Relaxed structures from a DFT study of Si on In's site in InAl7N8 (Cm)

They can include metastable forms and reference structures, such as a clean host or a free molecule. Learned potentials proposed many of the starting structures, and made any amorphous part.

A periodic cell (Al28In3N32Si, charge +1), relaxed in r2SCAN:
64
Lattice="-5.0701 6.3149 5.4776 5.0701 6.3149 -5.4776 -5.1002 6.3149 -5.4806" pbc="T T T"
Al -0.017 11.079 -8.224
N -0.718 9.512 -7.473
Al -2.612 9.489 -7.32
Al -2.522 12.63 -7.307
N -0.597 12.629 -7.285
Al -2.612 15.771 -7.32
Si -5.089 6.317 -5.472
N -3.3 6.314 -5.469
Al -0.047 6.315 -5.455
N 1.881 6.315 -5.455
Al -5.099 9.442 -5.475
N -3.161 9.481 -5.461
In -0.013 9.485 -5.479
N 2.123 9.451 -5.461
In -5.099 12.629 -5.478
N -2.982 12.63 -5.475
Al -5.099 15.817 -5.475
N -3.161 15.778 -5.46
Al -0.021 12.63 -5.422
N -5.654 7.762 -4.614
Al 2.55 7.855 -4.553
N -5.652 17.499 -4.615
N -0.728 7.773 -4.498
Al -2.61 7.894 -4.531
N -5.739 10.894 -4.467
Al -2.546 11.062 -4.515
Al -2.545 14.197 -4.516
N -5.738 14.365 -4.467
N -0.66 11.181 -4.411
Al -0.025 7.869 -2.75
N -3.188 4.72 -2.715
Al -0.024 4.761 -2.75
N 1.915 4.76 -2.749
Al -5.088 7.866 -2.745
N -3.189 7.91 -2.714
N 1.913 7.87 -2.749
Al -5.101 11.03 -2.716
N -3.166 11.054 -2.695
Al 0.003 11.06 -2.669
Al -5.101 14.229 -2.716
N -3.165 14.206 -2.696
N -0.708 6.315 -1.964
N -5.789 9.433 -1.994
Al -2.5 3.16 -1.825
N -0.579 3.168 -1.822
Al -2.596 6.315 -1.823
Al -2.501 9.47 -1.825
N -0.579 9.461 -1.821
Al -7.649 12.629 -1.824
N -5.721 12.63 -1.808
Al -2.585 12.63 -1.78
N -0.6 12.629 -1.663
N -3.134 6.315 0.036
In -5.083 9.459 -0.001
N -2.947 9.494 0.017
Al -7.678 11.049 0.946
Al -2.519 11.091 0.924
Al -2.524 4.723 0.962
Al -2.524 7.907 0.962
N -5.796 11.172 0.98
N -5.73 7.764 1.067
N -3.166 4.745 2.771
Al -5.066 7.884 2.81
N -3.165 7.884 2.772

A periodic cell (Al28In3N32Si, charge -1), relaxed in r2SCAN:
64
Lattice="-5.0701 6.3149 5.4776 5.0701 6.3149 -5.4776 -5.1002 6.3149 -5.4806" pbc="T T T"
Al -0.038 11.124 -8.271
N -0.714 9.531 -7.503
Al -2.606 9.5 -7.331
Al -2.521 12.643 -7.282
Al -2.617 15.778 -7.285
N -0.598 12.633 -7.214
N -3.21 6.297 -5.463
Al -0.06 6.32 -5.466
N 1.849 6.324 -5.451
N 2.079 9.445 -5.457
N -3.083 9.521 -5.459
In -0.047 9.503 -5.503
In -5.103 12.58 -5.469
Al -5.108 15.876 -5.462
N -2.981 12.648 -5.449
N -3.157 15.777 -5.437
Al -2.604 7.901 -4.554
N -5.63 17.545 -4.634
N -0.717 7.783 -4.494
Al 2.506 7.855 -4.51
N -5.725 10.811 -4.501
Al -2.538 11.073 -4.507
Al -2.522 14.208 -4.479
N -5.719 14.36 -4.498
N -5.793 7.751 -4.429
N -0.653 11.178 -4.403
Al -0.038 4.8 -2.767
N 1.916 4.788 -2.752
N -3.216 4.744 -2.71
Al -5.123 7.866 -2.696
N -3.204 7.92 -2.716
Al -0.039 7.883 -2.734
N 1.876 7.884 -2.702
Al -5.121 10.997 -2.74
N -3.205 11.043 -2.708
Al -0.016 11.05 -2.661
Al -5.112 14.24 -2.739
N -3.19 14.211 -2.683
N -0.723 6.34 -1.958
N -0.661 3.286 -1.882
N -5.795 9.441 -1.928
Al -2.531 3.188 -1.826
Al -2.608 6.321 -1.827
Al -2.509 9.484 -1.828
N -0.59 9.452 -1.822
N -5.71 12.627 -1.833
Al -2.617 12.61 -1.781
Al -7.637 12.65 -1.823
N -0.723 12.509 -1.725
Si 0.095 0.367 -0.178
Al 0.045 2.917 -0.106
N -3.12 6.314 0.039
N -2.938 9.508 0.014
Al -5.082 6.332 0.117
In -5.074 9.447 0.072
Al -2.5 7.916 0.947
Al -2.455 11.127 0.908
Al -2.507 4.698 0.957
Al -7.692 11.06 0.955
N -5.802 11.192 0.971
N -5.702 7.765 1.167
N -3.105 7.898 2.734
N -3.165 4.746 2.778
Al -5.027 7.891 3.044

A periodic cell (Al56In7N64Si, charge +1), relaxed in r2SCAN:
128
Lattice="-10.1702 -6.3149 -0.003 10.1702 -6.3149 0.003 0.0301 -6.3149 10.9582" pbc="T T T"
Si -0.009 -12.629 0.011
In -5.081 -9.46 0.008
N -2.947 -9.492 0.015
Al -0.016 -9.51 0
N 1.915 -9.476 0.017
N -8.389 -6.315 0.004
Al -5.102 -6.315 0.029
N -3.154 -6.315 0.029
In -0.003 -6.315 0.004
N 2.108 -6.315 0.005
Al 5.034 -6.315 0.031
N 6.979 -6.315 0.027
In -5.081 -3.17 0.007
N 1.915 -3.154 0.017
N -2.947 -3.138 0.015
Al -0.017 -3.12 0.001
N -0.571 -11.181 0.864
Al -2.534 -11.09 0.929
Al 2.477 -11.055 0.947
Al -7.693 -7.891 0.944
Al 7.637 -7.854 0.932
N -0.571 -1.448 0.864
N -0.653 -8.053 1.002
Al -2.532 -7.905 0.955
Al 2.541 -7.894 0.953
N -5.809 -7.755 0.99
N 4.419 -7.787 1.011
N -5.809 -4.875 0.99
N 4.419 -4.843 1.011
Al -2.533 -4.725 0.955
Al 2.541 -4.736 0.953
N -0.653 -4.577 1.002
Al -0.007 -14.187 2.727
N -3.158 -11.074 2.737
Al -0.007 -11.072 2.727
Al 5.05 -11.075 2.742
Al -5.12 -7.871 2.74
N -3.196 -7.876 2.748
Al -0.004 -7.918 2.746
Al 5.081 -7.877 2.748
N 7.013 -7.871 2.74
N -3.197 -4.754 2.748
Al 5.08 -4.753 2.747
Al -0.004 -4.712 2.747
N 1.893 -11.036 2.758
N -8.278 -7.909 2.755
N 1.905 -7.911 2.76
N 1.905 -4.718 2.761
N -0.712 -9.499 3.476
N -5.806 -6.315 3.52
N 4.387 -6.315 3.518
N -0.713 -3.131 3.476
Al -7.582 -9.475 3.647
Al -2.606 -9.473 3.635
Al 2.589 -9.47 3.65
Al 7.564 -9.472 3.638
Al -2.504 -6.315 3.641
Al 2.494 -6.315 3.645
Al -2.495 -12.63 3.653
N -0.577 -12.63 3.656
Al 2.481 -12.63 3.656
N -5.657 -9.471 3.655
N 4.513 -9.473 3.658
N -0.578 -6.315 3.657
N -2.958 -12.629 5.478
Al -0.013 -12.629 5.514
N 1.941 -12.63 5.503
N -8.053 -9.474 5.476
Al -5.093 -9.473 5.512
N -3.134 -9.465 5.496
In 0.002 -9.463 5.466
N 2.117 -9.471 5.478
Al 5.077 -9.472 5.514
N 7.036 -9.479 5.5
In -5.068 -6.315 5.472
N -2.951 -6.315 5.476
Al -0.005 -6.314 5.521
N 1.941 -6.315 5.499
In 5.098 -6.315 5.479
In 0.002 -3.166 5.466
Al -2.532 -14.207 6.43
Al 2.561 -14.212 6.431
Al -2.532 -11.052 6.43
Al 7.649 -11.06 6.439
Al -7.613 -11.048 6.426
Al 2.561 -11.047 6.431
Al -2.521 -7.884 6.436
Al 2.557 -7.897 6.428
N -0.652 -14.099 6.488
N -0.652 -11.159 6.488
N -5.736 -10.937 6.494
N 4.446 -10.936 6.496
N -5.725 -8.008 6.493
N 4.434 -8.007 6.497
N -0.639 -7.761 6.537
N -0.64 -4.868 6.538
N -3.176 -14.223 8.245
Al 0.008 -14.187 8.228
N 1.921 -14.192 8.239
Al 5.102 -14.218 8.239
N -8.249 -11.063 8.243
Al 0.008 -11.072 8.228
N 1.921 -11.068 8.239
Al -5.098 -11.035 8.24
N -3.176 -11.037 8.245
Al 5.102 -11.041 8.239
N 1.921 -7.882 8.246
Al 5.072 -7.909 8.243
Al 0.02 -17.378 8.282
N 7.037 -11.052 8.257
N -3.133 -7.893 8.254
Al 0.02 -7.882 8.282
N -0.695 -12.63 9.003
N -5.769 -9.465 9.007
N 4.402 -9.48 9.01
Al -2.483 -15.783 9.13
N -0.565 -15.784 9.138
Al 2.513 -15.777 9.126
Al -7.631 -12.63 9.135
Al -2.581 -12.63 9.129
Al 2.603 -12.63 9.129
N 4.524 -12.629 9.14
Al -2.483 -9.477 9.13
N -0.564 -9.475 9.138
Al 2.513 -9.483 9.126
N -5.703 -12.629 9.168
Al 7.603 -12.63 9.18
N -0.58 -6.315 9.295

A periodic cell (Al28In3N32Si, charge +1), relaxed in HSE06:
64
Lattice="-5.0701 6.3149 5.4776 5.0701 6.3149 -5.4776 -5.1002 6.3149 -5.4806" pbc="T T T"
Al -0.02 11.083 -8.227
N -0.713 9.514 -7.468
Al -2.61 9.492 -7.322
Al -2.52 12.63 -7.305
N -0.594 12.63 -7.278
Al -2.61 15.768 -7.322
Si -5.089 6.312 -5.459
N -3.301 6.316 -5.473
Al -0.048 6.314 -5.455
N 1.884 6.315 -5.453
Al -5.099 9.443 -5.475
N 2.117 9.45 -5.462
N -3.16 9.485 -5.463
In -0.013 9.486 -5.48
In -5.096 12.63 -5.477
N -2.983 12.63 -5.473
Al -5.099 15.817 -5.476
N -3.16 15.775 -5.463
Al -0.02 12.63 -5.415
N -5.654 7.765 -4.619
Al 2.551 7.856 -4.551
N -5.657 17.492 -4.616
N -0.729 7.776 -4.504
Al -2.614 7.896 -4.534
N -5.737 10.899 -4.471
Al -2.546 11.063 -4.512
Al -2.547 14.197 -4.511
N -5.737 14.361 -4.471
N -0.658 11.176 -4.41
Al -0.03 4.76 -2.756
Al -5.089 7.861 -2.75
Al -0.028 7.869 -2.755
N -3.189 4.719 -2.713
N 1.91 4.762 -2.747
N -3.188 7.91 -2.715
N 1.912 7.868 -2.748
Al -5.102 11.028 -2.717
N -3.165 11.056 -2.691
Al 0.004 11.065 -2.665
Al -5.103 14.231 -2.718
N -3.166 14.203 -2.691
N -0.705 6.315 -1.962
N -5.783 9.43 -1.991
Al -2.5 3.158 -1.825
N -0.577 3.168 -1.823
Al -2.595 6.315 -1.825
Al -2.499 9.471 -1.825
N -0.576 9.462 -1.824
Al -7.647 12.631 -1.826
N -5.719 12.63 -1.808
Al -2.58 12.63 -1.777
N -0.593 12.631 -1.65
N -3.132 6.315 0.034
In -5.082 9.459 -0.003
N -2.953 9.494 0.015
Al -7.687 11.05 0.944
Al -2.522 11.088 0.927
Al -2.524 4.722 0.96
Al -2.524 7.908 0.959
N -5.802 11.168 0.973
N -5.729 7.769 1.066
N -3.164 4.744 2.771
Al -5.067 7.88 2.811
N -3.165 7.887 2.771

A periodic cell (Al28In3N32Si, net moment 1 μB), relaxed in HSE06:
64
Lattice="-5.0701 6.3149 5.4776 5.0701 6.3149 -5.4776 -5.1002 6.3149 -5.4806" pbc="T T T"
Al -0.023 11.088 -8.211
N -0.733 9.523 -7.471
Al -2.621 9.502 -7.317
Al -2.526 12.637 -7.303
N -0.601 12.639 -7.273
Al -2.622 15.777 -7.317
Si -5.087 6.323 -5.461
N -3.303 6.327 -5.472
Al -0.057 6.323 -5.452
N -3.172 9.493 -5.457
In -0.004 9.499 -5.473
N 2.153 9.454 -5.456
In -5.1 12.638 -5.474
N -2.988 12.638 -5.476
N -3.172 15.784 -5.457
N 1.877 6.323 -5.449
Al -0.026 12.638 -5.412
N -5.648 7.764 -4.605
N -5.651 17.513 -4.604
N -0.739 7.78 -4.497
Al -2.617 7.905 -4.527
Al 2.553 7.861 -4.547
N -5.735 10.907 -4.461
Al -2.553 11.076 -4.508
Al -2.553 14.201 -4.508
N -5.734 14.369 -4.461
N -0.673 11.196 -4.397
Al -0.034 4.77 -2.755
Al -0.032 7.878 -2.755
N -3.19 4.728 -2.707
N 1.906 4.773 -2.747
Al -5.092 7.874 -2.733
N -3.19 7.922 -2.708
N 1.908 7.874 -2.746
Al -5.109 11.036 -2.706
N -3.17 11.061 -2.687
Al -0.001 11.069 -2.664
Al -5.108 14.241 -2.706
N -3.169 14.214 -2.687
N -0.71 6.324 -1.956
N -5.804 9.438 -1.995
Al -2.501 3.167 -1.818
N -0.579 3.179 -1.821
Al -2.598 6.325 -1.818
Al -2.5 9.481 -1.816
N -0.577 9.469 -1.819
Al -7.654 12.638 -1.824
N -5.728 12.639 -1.802
Al -2.586 12.637 -1.774
N -0.602 12.639 -1.646
Al -0.014 3.135 0.01
N -3.132 6.324 0.042
In -5.075 9.463 0.004
N -2.919 9.507 0.022
Al -0.015 9.514 0.012
Al -7.691 11.06 0.95
Al -2.518 11.1 0.931
Al -2.522 4.728 0.965
Al -2.521 7.919 0.966
N -5.813 11.183 0.981
N -5.743 7.766 1.081
N -3.17 4.754 2.774
Al -5.071 7.893 2.813
N -3.169 7.893 2.775

A periodic cell (Al28In3N32Si, charge -1), relaxed in HSE06:
64
Lattice="-5.0701 6.3149 5.4776 5.0701 6.3149 -5.4776 -5.1002 6.3149 -5.4806" pbc="T T T"
Al -0.042 11.122 -8.279
N -0.707 9.53 -7.495
Al -2.598 9.498 -7.33
Al -2.519 12.64 -7.285
Al -2.618 15.778 -7.286
N -0.597 12.63 -7.218
N -3.214 6.301 -5.462
Al -0.06 6.318 -5.465
N 1.854 6.323 -5.451
N 2.081 9.446 -5.458
N -3.087 9.517 -5.458
In -0.038 9.496 -5.502
In -5.101 12.587 -5.47
N -2.985 12.643 -5.452
Al -5.111 15.878 -5.455
N -3.158 15.776 -5.438
Al -2.599 7.9 -4.551
N -5.632 17.534 -4.632
N -0.712 7.786 -4.495
Al 2.509 7.856 -4.509
N -5.725 10.834 -4.499
Al -2.54 11.07 -4.507
Al -2.523 14.204 -4.48
N -5.72 14.354 -4.499
N -5.788 7.76 -4.43
N -0.651 11.168 -4.41
Al -0.04 4.799 -2.766
N 1.915 4.783 -2.75
N -3.216 4.745 -2.709
Al -5.123 7.867 -2.695
N -3.203 7.919 -2.716
Al -0.042 7.883 -2.733
N 1.875 7.882 -2.702
Al -5.123 10.997 -2.738
N -3.207 11.039 -2.707
Al -0.019 11.05 -2.661
Al -5.113 14.24 -2.74
N -3.19 14.212 -2.684
N -0.72 6.339 -1.953
N -0.655 3.283 -1.878
N -5.794 9.442 -1.923
Al -2.527 3.188 -1.829
Al -2.609 6.322 -1.824
Al -2.511 9.482 -1.825
N -0.591 9.452 -1.817
Al -7.634 12.649 -1.821
N -5.709 12.629 -1.83
Al -2.618 12.608 -1.785
N -0.725 12.506 -1.725
Si 0.097 0.388 -0.189
Al 0.042 2.929 -0.094
N -3.122 6.313 0.041
N -2.946 9.51 0.015
Al -5.085 6.33 0.115
In -5.076 9.452 0.069
Al -2.504 7.917 0.947
Al -2.448 11.124 0.912
Al -2.505 4.699 0.958
Al -7.698 11.062 0.952
N -5.802 11.189 0.971
N -5.705 7.77 1.149
N -3.106 7.897 2.736
N -3.166 4.747 2.778
Al -5.031 7.886 3.033

A periodic cell (Al28In3N32Si, charge +1), relaxed in DD-RSH-CAM:
64
Lattice="-5.0701 6.3149 5.4776 5.0701 6.3149 -5.4776 -5.1002 6.3149 -5.4806" pbc="T T T"
Al -0.019 11.085 -8.227
N -0.713 9.516 -7.472
Al -2.609 9.492 -7.323
Al -2.519 12.63 -7.304
N -0.594 12.63 -7.276
Al -2.609 15.767 -7.324
Si -5.087 6.312 -5.459
N -3.3 6.316 -5.473
Al -0.05 6.314 -5.453
N 1.883 6.315 -5.452
Al -5.098 9.442 -5.476
N 2.117 9.449 -5.462
N -3.158 9.486 -5.463
In -0.016 9.486 -5.479
In -5.098 12.63 -5.477
N -2.982 12.63 -5.473
Al -5.098 15.818 -5.477
N -3.157 15.774 -5.463
Al -0.02 12.63 -5.411
N -5.653 7.762 -4.62
Al 2.551 7.855 -4.552
N -5.657 17.495 -4.617
N -0.731 7.774 -4.503
Al -2.614 7.897 -4.533
N -5.738 10.895 -4.471
Al -2.544 11.065 -4.51
Al -2.545 14.195 -4.51
N -5.738 14.365 -4.472
N -0.658 11.178 -4.407
Al -0.031 4.762 -2.757
Al -5.088 7.86 -2.751
Al -0.029 7.868 -2.756
N -3.189 4.719 -2.713
N 1.91 4.763 -2.747
N -3.188 7.91 -2.714
N 1.912 7.867 -2.748
Al -5.104 11.026 -2.72
N -3.166 11.057 -2.691
Al 0.005 11.065 -2.664
Al -5.105 14.233 -2.72
N -3.167 14.203 -2.69
N -0.705 6.315 -1.964
N -5.783 9.428 -1.995
Al -2.499 3.158 -1.824
N -0.577 3.168 -1.823
Al -2.594 6.315 -1.825
Al -2.499 9.472 -1.824
N -0.577 9.462 -1.824
Al -7.649 12.631 -1.829
N -5.721 12.63 -1.808
Al -2.581 12.63 -1.776
N -0.592 12.631 -1.648
N -3.129 6.315 0.035
In -5.085 9.459 -0.003
N -2.953 9.496 0.015
Al -7.687 11.049 0.946
Al -2.522 11.089 0.926
Al -2.523 4.719 0.959
Al -2.523 7.911 0.959
N -5.804 11.17 0.974
N -5.729 7.767 1.069
N -3.164 4.743 2.77
Al -5.066 7.88 2.812
N -3.164 7.888 2.77

A periodic cell (Al28In3N32Si, charge -1), relaxed in DD-RSH-CAM:
64
Lattice="-5.0701 6.3149 5.4776 5.0701 6.3149 -5.4776 -5.1002 6.3149 -5.4806" pbc="T T T"
Al -0.04 11.12 -8.277
N -0.706 9.529 -7.494
Al -2.596 9.498 -7.33
Al -2.519 12.639 -7.284
Al -2.617 15.778 -7.288
N -0.598 12.63 -7.22
N -3.217 6.302 -5.462
Al -0.06 6.319 -5.462
N 1.854 6.322 -5.45
N 2.083 9.445 -5.458
N -3.083 9.518 -5.458
In -0.04 9.496 -5.499
In -5.103 12.589 -5.47
N -2.984 12.643 -5.452
Al -5.111 15.876 -5.455
N -3.157 15.776 -5.439
Al -2.599 7.9 -4.55
N -5.634 17.532 -4.63
N -0.713 7.783 -4.493
Al 2.511 7.855 -4.509
N -5.727 10.835 -4.497
Al -2.537 11.072 -4.506
Al -2.523 14.202 -4.48
N -5.721 14.356 -4.497
N -5.786 7.757 -4.435
N -0.65 11.172 -4.407
Al -0.044 4.799 -2.765
N -3.216 4.745 -2.71
N 1.914 4.782 -2.748
Al -5.124 7.866 -2.698
N -3.204 7.918 -2.717
Al -0.043 7.882 -2.733
N 1.875 7.882 -2.702
Al -5.123 10.996 -2.739
N -3.206 11.039 -2.707
Al -0.021 11.051 -2.659
Al -5.112 14.241 -2.74
N -3.189 14.212 -2.684
N -0.721 6.34 -1.955
N -0.655 3.282 -1.879
N -5.794 9.44 -1.929
Al -2.526 3.188 -1.828
Al -2.608 6.322 -1.825
Al -2.511 9.481 -1.824
N -0.592 9.452 -1.818
N -5.711 12.629 -1.829
Al -2.617 12.608 -1.783
Al -7.635 12.65 -1.822
N -0.721 12.51 -1.721
Si 0.096 0.382 -0.186
Al 0.043 2.932 -0.095
N -3.121 6.313 0.04
N -2.946 9.51 0.014
Al -5.086 6.33 0.116
In -5.079 9.453 0.066
Al -2.502 7.92 0.947
Al -2.451 11.123 0.912
Al -2.505 4.697 0.958
Al -7.697 11.063 0.952
N -5.802 11.191 0.972
N -5.706 7.769 1.147
N -3.105 7.898 2.735
N -3.168 4.747 2.778
Al -5.03 7.889 3.03

A periodic cell (Al28In3N32Si, net moment 1 μB), relaxed in DD-RSH-CAM:
64
Lattice="-5.0701 6.3149 5.4776 5.0701 6.3149 -5.4776 -5.1002 6.3149 -5.4806" pbc="T T T"
Al -0.023 11.085 -8.212
N -0.731 9.521 -7.47
Al -2.619 9.499 -7.318
Al -2.524 12.639 -7.303
N -0.599 12.639 -7.279
Al -2.619 15.778 -7.319
Si -5.092 6.324 -5.455
N -3.308 6.322 -5.469
N -3.17 9.49 -5.457
In -0.009 9.496 -5.474
N 2.142 9.457 -5.457
In -5.101 12.638 -5.47
N -2.984 12.639 -5.476
N -3.17 15.788 -5.457
Al -0.054 6.324 -5.449
N 1.884 6.324 -5.449
Al -0.026 12.639 -5.413
N -5.649 7.769 -4.606
N -5.648 17.507 -4.607
N -0.736 7.779 -4.494
Al -2.614 7.901 -4.529
Al 2.551 7.866 -4.547
N -5.739 10.908 -4.458
Al -2.55 11.077 -4.509
Al -2.55 14.201 -4.509
N -5.74 14.37 -4.458
N -0.671 11.195 -4.403
Al -0.033 4.77 -2.751
Al -0.034 7.877 -2.752
N -3.192 4.727 -2.712
N 1.908 4.771 -2.745
Al -5.094 7.878 -2.734
N -3.192 7.92 -2.712
N 1.906 7.876 -2.745
Al -5.108 11.035 -2.708
N -3.169 11.063 -2.689
Al -0.004 11.071 -2.669
Al -5.109 14.241 -2.709
N -3.169 14.216 -2.69
N -0.71 6.324 -1.957
N -5.801 9.441 -1.992
Al -2.502 3.166 -1.817
N -0.578 3.176 -1.818
Al -2.597 6.323 -1.822
Al -2.503 9.481 -1.817
N -0.58 9.472 -1.818
Al -7.652 12.639 -1.819
N -5.726 12.638 -1.799
Al -2.587 12.64 -1.776
N -0.597 12.638 -1.643
Al -0.014 3.14 0.013
N -3.131 6.323 0.04
In -5.079 9.466 0.004
N -2.928 9.505 0.02
Al -0.014 9.507 0.012
Al -7.681 11.06 0.949
Al -2.518 11.097 0.931
Al -2.523 4.726 0.967
Al -2.524 7.921 0.966
N -5.804 11.184 0.983
N -5.74 7.767 1.075
N -3.173 4.757 2.777
Al -5.075 7.892 2.81
N -3.173 7.891 2.776
